Relaxed crystal structures

NbO2Br (P21/m), relaxed in r2SCAN+D4:
{"group": "P2_1/m", "cell": {"a": 3.889, "b": 3.679, "c": 10.011, "beta": 101.42}, "sites": [["Nb", "2e", 0.1121, 0.25, 0.145], ["O", "2e", 0.5792, 0.25, 0.1607], ["O", "2e", 0.0192, 0.75, 0.0667], ["Br", "2e", 0.1753, 0.75, 0.3548]]}

NbO2Cl (P21/m), relaxed in r2SCAN+D4:
{"group": "P2_1/m", "cell": {"a": 3.865, "b": 3.626, "c": 9.431, "beta": 102.38}, "sites": [["Nb", "2e", 0.1066, 0.25, 0.1568], ["O", "2e", 0.5795, 0.25, 0.1782], ["O", "2e", -0.0029, 0.75, 0.0689], ["Cl", "2e", 0.1765, 0.75, 0.3617]]}

NbVO5 (Cm), relaxed in r2SCAN+D4:
{"group": "Cm", "cell": {"a": 12.266, "b": 3.696, "c": 4.018, "beta": 90.78}, "sites": [["Nb", "2a", 0.154, 0, 0.09], ["V", "2a", 0.8598, 0, 0.9166], ["O", "2a", -0.0012, 0, 0.0139], ["O", "2a", 0.1515, 0, 0.5299], ["O", "2a", 0.857, 0, 0.5226], ["O", "2a", 0.3283, 0, 0.0061], ["O", "2a", 0.6971, 0, 0.0161]]}

NbIO6 (R-3), relaxed in r2SCAN+D4:
{"group": "R-3", "cell": {"a": 5.065, "c": 13.2}, "sites": [["Nb", "3a", 0, 0, 0], ["I", "3b", 0, 0, 0.5], ["O", "18f", 0.2819, 0.3448, 0.0853]]}

NbO2Br (Pbcm), relaxed in r2SCAN+D4:
{"group": "Pbcm", "cell": {"a": 3.891, "b": 19.598, "c": 3.686}, "sites": [["Nb", "4d", 0.2972, 0.3226, 0.25], ["O", "4d", 0.7558, 0.3302, 0.25], ["O", "4d", 0.255, 0.2169, 0.25], ["Br", "4d", 0.2493, 0.0726, 0.25]]}

NbO2Br (P4mm), relaxed in r2SCAN+D4:
{"group": "P4mm", "cell": {"a": 9.341, "c": 3.875}, "sites": [["Nb", "4e", 0.2847, 0, 0.045], ["O", "4e", 0.3071, 0, 0.506], ["O", "4d", 0.1544, 0.1544, 0.0036], ["Br", "4f", 0.1947, 0.5, -0.0082]]}
